Relaxed point defects in KAsC2 (Cmcm)

Each is one defect in a periodic cell, named by the atoms that it adds and removes. Nearby atoms may have rearranged, and its site needn't be the most stable one. Unless it was free, the lattice is the bulk crystal's, which may come from another functional.

O in place of one C atom (As16C31K16O), relaxed in r2SCAN:
64
Lattice="-6.3716 15.5274 0 2.1239 15.5274 -4.9388 -4.2477 -31.0547 0" pbc="T T T"
C -3.487 0.022 -4.938
C -5.616 15.543 -4.935
C -2.783 15.505 -4.936
C -1.368 15.518 -4.935
C 1.464 15.523 -4.929
C -3.498 -15.539 -3.704
K -2.221 -12.497 -3.704
K -4.308 -9.045 -3.704
As -4.297 -5.472 -3.704
As -6.424 -4.118 -3.704
As -2.162 -4.14 -3.704
O -7.03 -0.255 -3.704
C -5.56 -0.008 -3.704
C -2.785 0.037 -3.704
C -1.368 0.04 -3.704
K -4.286 3.016 -3.704
K -0.04 3.022 -3.704
K -6.422 6.479 -3.704
K -2.178 6.48 -3.704
As -6.408 10.031 -3.704
As -2.161 10.03 -3.704
As -4.285 11.382 -3.704
As -0.038 11.391 -3.704
C -4.909 15.54 -3.704
C -3.488 15.516 -3.704
C -0.663 15.519 -3.704
K -2.178 18.5 -3.704
K -4.3 22.001 -3.704
As -4.293 25.568 -3.704
C -5.615 -15.537 -2.473
C -2.784 -15.532 -2.48
C -4.92 -0.012 -2.466
C -3.487 0.022 -2.471
C -0.661 0.03 -2.469
C -5.616 15.543 -2.473
C -2.783 15.505 -2.472
C -7.767 -0.017 -2.415
K -6.415 12.528 -1.253
As -4.3 -25.546 -1.233
K -4.292 -21.991 -1.232
K -6.401 -18.514 -1.248
C -7.734 -15.572 -1.242
C -4.907 -15.517 -1.233
C -3.493 -15.508 -1.231
As -8.552 -11.38 -1.227
As -4.302 -11.37 -1.233
As -6.43 -10.024 -1.236
As -2.176 -10.019 -1.237
K -6.413 -6.46 -1.24
K -2.168 -6.464 -1.238
K -8.539 -3 -1.217
K -4.277 -2.987 -1.221
C -7.023 -0.024 -1.239
C -5.611 -0.045 -1.228
C -2.783 0.011 -1.237
C -1.369 0.02 -1.239
As -6.428 4.147 -1.242
As -2.178 4.158 -1.236
As -4.306 5.504 -1.234
K -4.289 9.067 -1.23
C -4.899 15.503 -1.23
C -9.891 -15.544 -0.055
C -7.043 -15.54 -0.003
C -2.785 -15.497 0
